Relaxed structures: P41212 SiO2(101) on R-3c Ga2O3(0001)

1 cell of SiO2(101) on 2 of Ga2O3(0001), with [010] along [1-210]; the film is strained by +2.1% and +0.6% in the plane and +0.2% along its normal. The learned potential PET-MAD placed the film on the substrate, for up to three pairs of terminations. DFT then relaxed up to 6 Å on each side of the interface, with the rest of the substrate held and the rest of the film rigid, and the same atoms of each slab alone.

The strained slab of P41212 SiO2(101) alone (40 O and 20 Si atoms), relaxed in r2SCAN+rVV10:
60
Lattice="4.9855 0 0 0 8.6351 0 0 0 33.6" pbc="T T F"
O 2.541 6.327 6.879
O 2.337 0.295 7.961
Si 2.128 7.24 8.031
O 0.547 7.236 8.539
O 4.051 2.174 8.654
O 1.59 2.799 8.759
Si 0.116 3.317 8.77
Si 2.589 1.477 8.954
O 4.701 4.762 9.11
O 3.011 6.875 9.43
Si 4.537 6.418 9.451
O 2.546 1.08 10.514
O 0.053 6.519 10.982
Si 2.353 1.492 12.064
O 2.674 3.077 12.122
O 0.821 1.213 12.498
Si 0.37 6.11 12.483
O 1.89 5.58 12.593
O 4.383 4.908 12.949
O 3.313 0.64 13.046
Si 2.863 4.378 13.061
O 0.178 7.414 13.42
Si 4.843 0.363 13.476
O 2.555 3.935 14.58
O 0.059 0.88 14.989
Si 2.35 4.451 16.093
O 2.67 6.037 16.148
Si 0.37 0.437 16.508
O 0.821 4.175 16.523
O 1.89 8.542 16.618
O 4.383 7.87 16.974
O 3.313 3.602 17.071
Si 2.863 7.34 17.086
O 0.178 1.741 17.445
Si 4.843 3.326 17.502
O 2.555 6.897 18.605
O 0.059 3.842 19.014
Si 2.35 7.414 20.118
O 2.67 0.364 20.173
Si 0.37 3.399 20.533
O 0.821 7.138 20.547
O 1.89 2.869 20.643
O 4.383 2.197 20.999
Si 2.863 1.667 21.111
O 3.313 6.564 21.096
O 0.177 4.696 21.488
Si 4.845 6.284 21.515
O 2.555 1.258 22.626
O 0.052 6.735 23.059
Si 2.115 1.414 24.162
O 0.59 0.988 24.307
O 2.231 3.088 24.453
Si 0.152 6.322 24.602
Si 2.683 4.532 24.747
O 4.191 4.959 24.82
O 1.663 5.709 24.872
O 3.115 0.662 25.12
Si 4.678 0.519 25.647
O 4.833 7.465 25.627
O 0.079 1.264 26.931
